Relaxed structures: P-3m1 HfTe2(0001) on R-3m SrCN2(01-12)

10 cells of HfTe2(0001) on 6 of SrCN2(01-12), with [1-100] along [20-2-1]; the film is strained by −0.9% and −2.8% in the plane and +1.5% along its normal. The learned potential PET-MAD placed the film on the substrate, for up to three pairs of terminations. DFT then relaxed up to 6 Å on each side of the interface, with the rest of the substrate held and the rest of the film rigid, and the same atoms of each slab alone.

The interface (36 C, 20 Hf, 72 N, 36 Sr and 40 Te atoms), relaxed in r2SCAN+rVV10:
204
Lattice="3.9522 5.533 0 -15.8087 11.066 0 0 0 43.2" pbc="T T F"
N 0.002 2.302 6.796
N -7.903 7.835 6.796
N -3.95 7.835 6.796
N 0.002 7.835 6.796
N -11.855 13.368 6.796
N -7.903 13.368 6.796
C 0.003 1.136 7.149
C -7.902 6.669 7.149
C -3.95 6.669 7.149
C 0.003 6.669 7.149
C -11.854 12.202 7.149
C -7.902 12.202 7.149
Sr -1.973 3.843 7.193
Sr 1.979 3.843 7.193
Sr -9.877 9.376 7.193
Sr -5.925 9.376 7.193
Sr -1.973 9.376 7.193
Sr -9.877 14.909 7.193
N -3.949 5.491 7.532
N 0.003 5.491 7.532
N -11.853 11.024 7.532
N -7.901 11.024 7.532
N -3.949 11.024 7.532
N -11.853 16.557 7.532
N -1.977 3.756 9.756
N 1.975 3.756 9.756
N -9.881 9.289 9.756
N -5.929 9.289 9.756
N -1.977 9.289 9.756
N -9.881 14.822 9.756
C -1.977 2.625 10.232
Sr -3.952 5.396 10.193
Sr 0.001 5.396 10.193
C -9.882 8.158 10.232
C -5.929 8.158 10.232
C -1.977 8.158 10.232
Sr -11.856 10.929 10.193
Sr -7.904 10.929 10.193
Sr -3.952 10.929 10.193
C -13.834 13.691 10.232
C -9.882 13.691 10.232
Sr -11.856 16.462 10.193
N -1.977 1.496 10.712
N -9.881 7.029 10.712
N -5.929 7.029 10.712
N -1.977 7.029 10.712
N -13.833 12.562 10.712
N -9.881 12.562 10.712
N -3.952 5.188 12.825
N 0 5.188 12.825
N -11.857 10.721 12.825
N -7.904 10.721 12.825
N -3.952 10.721 12.825
N -11.857 16.254 12.825
C -3.952 4.065 13.334
C 0 4.065 13.334
Sr -5.928 6.832 13.334
Sr -1.976 6.832 13.334
Sr 1.976 6.832 13.334
C -11.857 9.598 13.334
C -7.904 9.598 13.334
C -3.952 9.598 13.334
Sr -13.833 12.364 13.334
Sr -9.88 12.364 13.334
Sr -5.928 12.364 13.334
C -11.857 15.131 13.334
N -3.952 2.942 13.842
N 0 2.942 13.842
N -11.857 8.475 13.842
N -7.904 8.475 13.842
N -3.952 8.475 13.842
N -11.857 14.008 13.842
N -5.928 6.599 15.944
N -1.976 6.599 15.944
N 1.976 6.599 15.944
N -13.833 12.132 15.944
N -9.88 12.132 15.944
N -5.928 12.132 15.944
Sr 0 2.71 16.452
C -5.928 5.476 16.452
C -1.976 5.476 16.452
C 1.976 5.476 16.452
Sr -7.904 8.243 16.452
Sr -3.952 8.243 16.452
Sr 0 8.243 16.452
C -13.833 11.009 16.452
C -9.88 11.009 16.452
C -5.928 11.009 16.452
Sr -11.857 13.776 16.452
Sr -7.904 13.776 16.452
N -5.928 4.354 16.96
N -1.976 4.354 16.96
N 1.976 4.354 16.96
N -13.833 9.887 16.96
N -9.88 9.887 16.96
N -5.928 9.887 16.96
N 0 2.504 19.058
N -7.902 8.026 19.066
N -3.954 8.043 19.065
N 0.002 8.026 19.067
N -11.867 13.557 19.059
N -7.895 13.552 19.055
C 0.006 1.359 19.506
C -7.906 6.894 19.545
C -3.945 6.906 19.532
C -11.867 12.421 19.53
C -7.904 12.422 19.54
Sr -1.972 4.128 19.576
Sr 1.97 4.131 19.572
C -0.001 6.897 19.554
Sr -9.881 9.658 19.57
Sr -5.933 9.668 19.575
Sr -1.97 9.671 19.57
Sr -9.877 15.172 19.562
N 0.012 0.217 19.957
N -7.909 5.762 20.025
N -3.937 5.77 20.002
N -0.003 5.768 20.041
N -11.866 11.288 20.005
N -7.913 11.294 20.027
N -1.972 4.083 22.224
N 1.984 4.058 22.218
N -9.89 9.613 22.204
N -5.946 9.606 22.231
N -1.955 9.598 22.195
N -9.881 15.116 22.194
Sr 0.01 0.155 22.525
C -1.962 2.884 22.525
C -9.883 8.42 22.527
C -5.943 8.408 22.525
C 1.976 2.874 22.574
Sr -7.904 5.663 22.6
Sr -3.935 5.7 22.573
Sr 0.009 5.68 22.627
C -1.951 8.419 22.568
Sr -11.871 11.212 22.579
Sr -7.922 11.234 22.605
C -9.899 13.935 22.558
N -1.954 1.697 22.806
N -9.878 7.238 22.829
N -5.937 7.221 22.813
N -1.952 7.255 22.933
N -13.844 12.768 22.914
N -9.909 12.767 22.914
Te 0.455 3.422 25.92
Te -8.611 13.937 25.945
Te -2.718 5.646 25.987
Te 0.838 7.319 25.955
Te -5.866 7.857 26.004
Te -2.323 9.51 25.972
Te -9.013 10.061 25.971
Te -5.463 11.723 26.002
Te -12.174 12.293 25.966
Te -11.788 16.147 25.964
Hf -0.879 1.609 27.719
Hf -0.466 5.469 27.728
Hf -13.477 10.447 27.731
Hf -9.928 12.127 27.745
Hf -13.129 14.314 27.728
Hf -4.044 3.795 27.763
Hf -7.174 6.029 27.78
Hf -3.647 7.69 27.776
Hf -10.339 8.242 27.757
Hf -6.769 9.889 27.785
Te -1.776 3.635 29.512
Te 1.781 5.296 29.499
Te -1.389 7.491 29.532
Te -8.111 8.068 29.549
Te -11.252 10.292 29.521
Te -7.704 11.945 29.535
Te -14.436 12.486 29.494
Te -10.872 14.164 29.5
Te -4.936 5.836 29.551
Te -4.535 9.727 29.567
Te 0.459 3.463 32.798
Te -2.702 5.676 32.798
Te 0.855 7.336 32.798
Te -5.864 7.89 32.798
Te -2.307 9.55 32.798
Te -9.026 10.103 32.798
Te -5.469 11.763 32.798
Te -12.188 12.316 32.798
Te -8.631 13.976 32.798
Te -11.792 16.189 32.798
Hf -0.857 1.621 34.579
Hf -4.019 3.834 34.579
Hf -0.462 5.494 34.579
Hf -7.181 6.048 34.579
Hf -3.624 7.707 34.579
Hf -10.342 8.261 34.579
Hf -6.785 9.921 34.579
Hf -13.504 10.474 34.579
Hf -9.947 12.134 34.579
Hf -13.109 14.347 34.579
Te -1.779 3.671 36.361
Te 1.778 5.331 36.361
Te -4.941 5.884 36.361
Te -1.384 7.544 36.361
Te -8.102 8.097 36.361
Te -4.545 9.757 36.361
Te -11.264 10.311 36.361
Te -7.707 11.97 36.361
Te -14.426 12.524 36.361
Te -10.869 14.184 36.361

The strained slab of P-3m1 HfTe2(0001) alone (20 Hf and 40 Te atoms), relaxed in r2SCAN+rVV10:
60
Lattice="3.9522 5.533 0 -15.8087 11.066 0 0 0 24" pbc="T T F"
Te 0.456 3.433 6.778
Te -2.706 5.646 6.778
Te 0.851 7.304 6.778
Te -5.867 7.858 6.779
Te -2.31 9.518 6.779
Te -9.029 10.072 6.779
Te -5.472 11.732 6.779
Te -12.191 12.285 6.778
Te -8.634 13.944 6.779
Te -11.796 16.158 6.779
Hf -0.854 1.595 8.561
Hf -4.016 3.808 8.562
Hf -0.462 5.469 8.563
Hf -7.176 6.022 8.563
Hf -3.622 7.683 8.563
Hf -10.339 8.235 8.563
Hf -6.783 9.897 8.562
Hf -13.501 10.447 8.563
Hf -9.947 12.109 8.562
Hf -13.108 14.322 8.563
Te -1.781 3.639 10.344
Te 1.776 5.3 10.343
Te -4.942 5.854 10.344
Te -1.385 7.513 10.344
Te -8.104 8.066 10.344
Te -4.547 9.726 10.343
Te -11.266 10.279 10.344
Te -7.71 11.939 10.344
Te -14.428 12.493 10.343
Te -10.871 14.152 10.344
Te 0.466 3.474 13.659
Te -2.696 5.688 13.659
Te 0.861 7.347 13.659
Te -5.858 7.901 13.659
Te -2.301 9.561 13.659
Te -9.019 10.114 13.659
Te -5.463 11.774 13.659
Te -12.181 12.327 13.659
Te -8.624 13.987 13.659
Te -11.786 16.2 13.659
Hf -0.851 1.632 15.44
Hf -4.012 3.845 15.44
Hf -0.456 5.505 15.44
Hf -7.174 6.059 15.44
Hf -3.617 7.718 15.44
Hf -10.336 8.272 15.44
Hf -6.779 9.932 15.44
Hf -13.498 10.485 15.44
Hf -9.941 12.145 15.44
Hf -13.102 14.358 15.44
Te -1.772 3.682 17.222
Te 1.785 5.342 17.222
Te -4.934 5.895 17.222
Te -1.377 7.555 17.222
Te -8.096 8.108 17.222
Te -4.539 9.768 17.222
Te -11.258 10.322 17.222
Te -7.701 11.982 17.222
Te -14.419 12.535 17.222
Te -10.862 14.195 17.222
